Relaxed point defects in Zr3NbC4 (R-3m)

Each is one defect in a periodic cell, named by the atoms that it adds and removes. Nearby atoms may have rearranged, and its site needn't be the most stable one. Unless it was free, the lattice is the bulk crystal's, which may come from another functional.

Pb in place of one Zr atom (C36Nb9PbZr26), relaxed in r2SCAN:
72
Lattice="9.8591 0 0 -4.9295 -8.5382 0 13.1455 7.5895 -10.7492" pbc="T T T"
Zr 11.5 4.74 -10.748
Zr 19.715 7.589 -10.748
C 13.145 -1.895 -9.381
C 11.494 0.944 -9.378
C 14.798 0.944 -9.38
C 9.861 3.793 -9.381
C 13.146 3.805 -9.38
C 16.43 3.794 -9.381
C 6.516 -1.93 -9.317
C 9.915 -1.928 -9.318
C 8.217 1.012 -9.318
Zr 8.217 -2.851 -8.006
Zr 4.924 -2.849 -8.013
Zr 11.51 -2.849 -8.016
Zr 6.569 0.004 -8.006
Zr 9.866 0.004 -8.009
Zr 13.146 0.001 -8.022
Zr 11.504 2.846 -8.022
Zr 14.79 2.847 -8.022
Zr 8.217 2.854 -8.016
C 3.285 -3.796 -6.627
C 6.573 -3.799 -6.628
C 9.859 -3.798 -6.628
C 4.926 -0.947 -6.628
C 8.217 -0.948 -6.635
C 11.505 -0.946 -6.627
C 6.57 1.899 -6.628
C 9.863 1.898 -6.627
C 13.145 1.897 -6.633
Nb 4.935 -4.744 -5.369
Nb 3.288 -1.893 -5.369
Nb 6.57 -1.899 -5.371
Nb 9.86 -1.898 -5.375
Nb 8.215 0.95 -5.375
Nb 14.787 0.944 -5.38
Nb 11.505 0.95 -5.378
Nb 6.573 3.795 -5.375
Nb 13.14 3.796 -5.38
C 4.93 -2.846 -4.117
C 8.212 -2.847 -4.122
C 11.505 -2.847 -4.121
C 6.57 -0.003 -4.122
C 9.858 -0.001 -4.115
C 13.149 -0.002 -4.121
C 8.216 2.85 -4.121
C 14.79 2.847 -4.122
C 11.502 2.85 -4.121
Zr 3.286 -3.795 -2.727
Zr 6.571 -3.795 -2.727
Zr 9.858 -3.803 -2.733
Zr 8.209 -0.953 -2.74
Zr 11.506 -0.952 -2.743
Zr 4.929 -0.95 -2.727
Zr 6.565 1.9 -2.733
Zr 9.858 1.903 -2.743
Zr 13.151 1.9 -2.736
C 4.929 -4.754 -1.37
C 1.645 -4.742 -1.368
C 8.214 -4.742 -1.368
C 9.858 -1.961 -1.431
C 3.277 -1.893 -1.37
C 6.581 -1.892 -1.371
C 4.93 0.946 -1.368
C 8.16 0.98 -1.431
C 11.559 0.982 -1.432
Zr -3.284 -5.689 -0.001
Zr 0 -5.692 0
Zr 3.285 -5.69 0
Zr 1.644 -2.848 0
Zr 4.929 -2.846 0
Pb 0 0 0
Zr 3.29 0 -0.001

Pb in place of one Nb atom (C36Nb8PbZr27), relaxed in r2SCAN:
72
Lattice="9.8591 0 0 -4.9295 -8.5382 0 13.1455 7.5895 -10.7492" pbc="T T T"
Zr 8.217 -0.948 -10.746
Zr 16.436 1.896 -10.737
Zr 14.79 4.747 -10.737
C 6.571 -1.898 -9.351
C 9.857 -1.902 -9.379
C 13.149 -1.903 -9.381
C 8.21 0.949 -9.379
C 11.504 0.95 -9.396
C 14.794 0.948 -9.38
C 9.856 3.801 -9.381
C 13.148 3.8 -9.38
C 16.433 3.796 -9.38
Zr 4.917 -2.853 -8.03
Zr 8.228 -2.853 -8.024
Zr 11.504 -2.849 -8.029
Zr 6.573 0.014 -8.024
Zr 9.874 0.008 -8.045
Zr 13.132 0.007 -8.046
Zr 8.214 2.849 -8.029
Zr 11.501 2.831 -8.046
Zr 14.793 2.849 -8.028
C 8.327 -0.884 -6.666
C 14.681 -0.885 -6.669
C 11.504 4.618 -6.669
C 3.282 -3.797 -6.632
C 9.863 -3.797 -6.631
C 11.502 -0.946 -6.633
C 6.573 1.902 -6.631
C 9.861 1.896 -6.633
C 13.144 1.896 -6.629
Nb 1.642 -4.744 -5.369
Pb 6.573 -1.897 -5.375
Nb 9.905 -1.897 -5.376
Nb 13.099 -1.898 -5.373
Nb 11.504 0.95 -5.38
Nb 8.239 0.988 -5.376
Nb 14.767 0.986 -5.375
Nb 9.836 3.755 -5.373
Nb 13.167 3.758 -5.375
C 4.818 -2.91 -4.083
C 8.324 -2.91 -4.08
C 11.503 -2.849 -4.116
C 9.863 0.002 -4.117
C 13.141 0.002 -4.118
C 6.571 0.125 -4.08
C 8.214 2.848 -4.116
C 11.502 2.841 -4.118
C 14.79 2.847 -4.12
Zr 1.644 -6.626 -2.703
Zr 0.014 -3.801 -2.703
Zr 3.272 -3.803 -2.705
Zr 6.573 -3.808 -2.725
Zr 4.918 -0.942 -2.725
Zr 8.228 -0.942 -2.72
Zr 11.501 -0.945 -2.72
Zr 9.861 1.894 -2.72
Zr 13.141 1.895 -2.721
C 1.642 -4.744 -1.353
C 4.935 -4.744 -1.37
C 8.21 -4.743 -1.37
C 3.289 -1.892 -1.37
C 6.575 -1.896 -1.399
C 9.855 -1.892 -1.368
C 4.927 0.944 -1.37
C 8.219 0.943 -1.368
C 11.501 0.948 -1.369
Zr 0 -5.692 0
Zr 6.569 -5.691 -0.012
Zr -1.643 -2.846 0
Zr 4.928 -2.847 -0.003
Zr 3.286 -0.004 -0.012
Zr 6.573 0 0

Pb in place of one C atom (C35Nb9PbZr27), relaxed in r2SCAN:
72
Lattice="9.8591 0 0 -4.9295 -8.5382 0 13.1455 7.5895 -10.7492" pbc="T T T"
C 9.866 -1.901 -9.394
C 13.148 -1.9 -9.383
C 8.216 0.957 -9.394
C 11.536 0.968 -9.413
C 14.756 0.964 -9.42
C 9.858 3.799 -9.383
C 13.142 3.759 -9.42
C 16.436 3.797 -9.385
C 21.35 6.634 -9.405
Zr 10.016 0.091 -8.172
Zr 16.275 0.092 -8.173
Zr 13.147 5.51 -8.173
Zr 4.922 -2.851 -8.048
Zr 11.51 -2.851 -8.046
Zr 13.146 -0.01 -8.009
Zr 8.216 2.855 -8.046
Zr 11.494 2.852 -8.009
Zr 14.797 2.851 -8.009
C 3.284 -3.796 -6.644
C 6.552 -3.811 -6.628
C 9.882 -3.811 -6.631
C 4.905 -0.959 -6.628
C 11.528 -0.962 -6.63
Pb 8.215 -0.949 -6.559
C 6.57 1.926 -6.631
C 9.86 1.926 -6.63
C 13.148 1.899 -6.628
Nb 8.215 -4.749 -5.354
Nb 13.144 -1.889 -5.382
Nb 4.925 0.951 -5.354
Nb 9.866 3.79 -5.382
Nb 16.427 3.792 -5.391
Nb 6.291 -2.06 -5.254
Nb 10.139 -2.058 -5.254
Nb 11.509 0.953 -5.342
Nb 8.217 1.271 -5.254
C 4.871 -2.88 -4.05
C 8.215 -2.879 -4.109
C 6.543 0.016 -4.109
C 9.892 0.019 -4.104
C 13.142 0.017 -4.114
C 11.516 2.835 -4.114
C 14.773 2.837 -4.114
C 3.289 -5.626 -4.048
C 1.702 -2.877 -4.048
Zr 8.219 -0.947 -2.778
Zr 3.287 -3.794 -2.698
Zr 6.579 -3.809 -2.701
Zr 9.851 -3.807 -2.703
Zr 4.921 -0.937 -2.701
Zr 11.506 -0.934 -2.694
Zr 6.558 1.896 -2.703
Zr 9.874 1.894 -2.694
Zr 13.143 1.896 -2.717
C 1.635 -4.748 -1.362
C 4.939 -4.745 -1.356
C 8.213 -4.747 -1.376
C 3.289 -1.888 -1.356
C 6.572 -1.898 -1.378
C 9.857 -1.896 -1.382
C 4.925 0.948 -1.376
C 8.216 0.946 -1.382
C 11.507 0.951 -1.374
Zr 0.001 -5.691 -0.032
Zr 3.291 -5.68 -0.026
Zr 6.569 -5.676 -0.023
Zr 1.656 -2.848 -0.026
Zr 4.932 -2.845 0
Zr 8.201 -2.843 -0.033
Zr 3.298 -0.011 -0.023
Zr 6.568 -0.014 -0.033
Zr 9.851 -0.005 -0.004
